Relaxed point defects in Sm3YPt4O14 (R-3m)

Each is one defect in a periodic cell, named by the atoms that it adds and removes. Nearby atoms may have rearranged, and its site needn't be the most stable one. Unless it was free, the lattice is the bulk crystal's, which may come from another functional.

Ca in place of one Sm atom (CaO112Pt32Sm23Y8, charge -1), relaxed in r2SCAN+rVV10:
176
Lattice="-7.2646 4.1942 11.8349 -7.2646 -4.1942 -11.8349 0 -8.3884 11.8349" pbc="T T T"
Pt -5.448 -3.147 -8.876
O -7.267 -6.603 -6.875
O -9.352 -2.991 -6.878
O -5.178 -2.99 -6.872
Sm -7.265 -2.097 -5.918
Pt -3.632 -2.098 -5.915
O -7.266 -4.196 -5.128
O -9.337 -5.392 -3.459
O -5.192 -5.394 -3.455
O -7.26 -1.803 -3.458
Y -7.267 -4.192 -2.955
Pt -3.632 -4.197 -2.957
Pt -5.446 -1.051 -2.959
Pt -1.818 -1.051 -2.96
O -7.264 -6.589 -2.461
O -9.335 -3 -2.472
O -5.191 -3 -2.461
O -7.277 -10.801 -0.965
O -9.354 -7.182 -0.962
O -5.177 -7.192 -0.958
O -10.897 -4.5 -0.963
O -3.632 -4.512 -0.96
O -13.005 -0.897 -0.972
O -8.789 -0.901 -0.971
O -5.716 -0.894 -0.964
O -1.55 -0.895 -0.964
O -7.267 -4.193 -0.787
Sm -9.077 -9.438 0.001
Pt -10.897 -6.283 -0.001
Sm -7.265 -6.292 0
Sm -12.7 -3.095 -0.008
Sm -9.094 -3.096 -0.008
Sm -5.453 -3.145 -0.001
Ca -10.897 0 0.001
Pt -7.265 0 0
Sm -3.632 0 0
Pt 0.001 0 0
O -7.262 -8.39 0.787
O -10.897 -2.087 0.788
O -3.633 -2.099 0.788
O -9.352 -5.391 0.958
O -5.176 -5.401 0.961
O -7.253 -1.782 0.965
O -9.338 -9.583 2.46
O -5.194 -9.583 2.471
O -7.265 -5.994 2.461
O -12.972 -3.289 2.46
O -8.823 -3.288 2.459
O -5.702 -3.294 2.462
O -1.565 -3.294 2.46
O -10.897 0.296 2.49
O -3.633 0.293 2.461
Y -10.897 -2.055 2.934
Y -7.262 -8.391 2.954
Pt -3.632 -8.388 2.959
Pt -12.711 -5.237 2.955
Pt -9.082 -5.237 2.955
Pt -5.449 -5.243 2.957
Pt -1.816 -5.243 2.957
Pt -7.262 -2.098 2.96
Y -3.632 -2.096 2.957
Pt -0.002 -2.098 2.96
Pt -9.081 1.047 2.959
O -7.27 -10.78 3.458
O -9.338 -7.189 3.454
O -5.192 -7.191 3.458
O -10.897 -4.485 3.453
O -3.632 -4.492 3.457
O -12.979 -0.898 3.465
O -8.813 -0.897 3.464
O -5.701 -0.9 3.459
O -1.562 -0.899 3.457
O -10.897 -8.699 4.955
O -3.632 -8.701 4.959
O -12.985 -5.085 4.954
O -8.81 -5.087 4.956
O -5.72 -5.084 4.955
O -1.547 -5.086 4.956
O -7.262 -2.409 4.96
O -9.353 1.205 4.962
O -5.179 1.202 4.958
O -7.264 -8.388 5.127
O -10.896 -2.097 5.128
O -3.632 -2.099 5.129
Sm -12.711 -7.34 5.919
Sm -9.083 -7.34 5.919
Sm -5.449 -7.341 5.917
Sm -1.816 -7.341 5.917
Sm -10.897 -4.194 5.918
Pt -7.265 -4.194 5.917
Sm -3.632 -4.194 5.917
Pt 0.001 -4.194 5.917
Sm -12.711 -1.048 5.916
Sm -9.083 -1.049 5.916
Sm -5.448 -1.048 5.918
Sm -1.816 -1.047 5.918
Sm -7.265 2.097 5.917
O -10.897 -6.292 6.707
O -3.633 -6.29 6.706
O -7.265 -0.001 6.707
O -9.352 -9.593 6.872
O -5.177 -9.592 6.878
O -7.262 -5.98 6.875
O -12.984 -3.302 6.879
O -8.808 -3.303 6.88
O -5.718 -3.303 6.878
O -1.545 -3.305 6.879
O -10.897 0.31 6.88
O -3.632 0.312 6.875
O -12.981 -7.491 8.371
O -8.814 -7.491 8.369
O -5.703 -7.49 8.377
O -1.564 -7.489 8.376
O -10.897 -3.904 8.382
O -3.633 -3.897 8.377
O -9.339 -1.201 8.382
O -5.194 -1.197 8.375
O -7.27 2.392 8.377
Pt -9.081 -9.436 8.876
Y -10.897 -6.335 8.901
Pt -7.262 -6.291 8.874
Y -3.632 -6.293 8.878
Pt -0.002 -6.29 8.874
Pt -12.711 -3.152 8.88
Pt -9.082 -3.152 8.88
Pt -5.449 -3.145 8.877
Pt -1.816 -3.145 8.877
Y -7.262 0.002 8.88
Pt -3.632 -0.001 8.875
O -10.896 -8.684 9.344
O -3.632 -8.682 9.374
O -12.971 -5.101 9.376
O -8.822 -5.1 9.374
O -5.7 -5.095 9.375
O -1.563 -5.095 9.373
O -7.265 -2.395 9.374
O -9.336 1.193 9.376
O -5.192 1.195 9.362
O -7.252 -6.607 10.869
O -9.354 -2.997 10.875
O -5.177 -2.989 10.874
O -10.896 -6.302 11.047
O -3.632 -6.29 11.046
O -7.261 0.002 11.048
Sm -12.7 -5.293 11.843
Sm -9.094 -5.293 11.843
Sm -5.453 -5.243 11.836
Pt -10.897 -2.106 11.835
Sm -7.264 -2.097 11.835
Sm -9.077 1.049 11.834
O -7.268 -4.196 12.622
O -13.005 -7.488 12.806
O -8.788 -7.491 12.807
O -5.714 -7.493 12.798
O -1.549 -7.495 12.799
O -10.897 -3.889 12.798
O -3.633 -3.876 12.795
O -9.352 -1.206 12.795
O -5.176 -1.197 12.794
O -7.277 2.412 12.8
O -9.337 -5.39 14.308
O -5.193 -5.388 14.294
O -7.264 -1.8 14.296
Pt -5.446 -7.338 14.794
Pt -1.818 -7.338 14.794
Y -7.267 -4.197 14.79
Pt -3.632 -4.192 14.792
O -7.26 -6.586 15.293
O -9.335 -2.997 15.295
O -5.19 -2.994 15.288
O -7.265 -4.193 16.962
Pt -3.632 -6.291 17.75
O -9.35 -5.396 18.711
O -5.176 -5.4 18.708
O -7.267 -1.786 18.71
Pt -5.448 -5.241 20.711
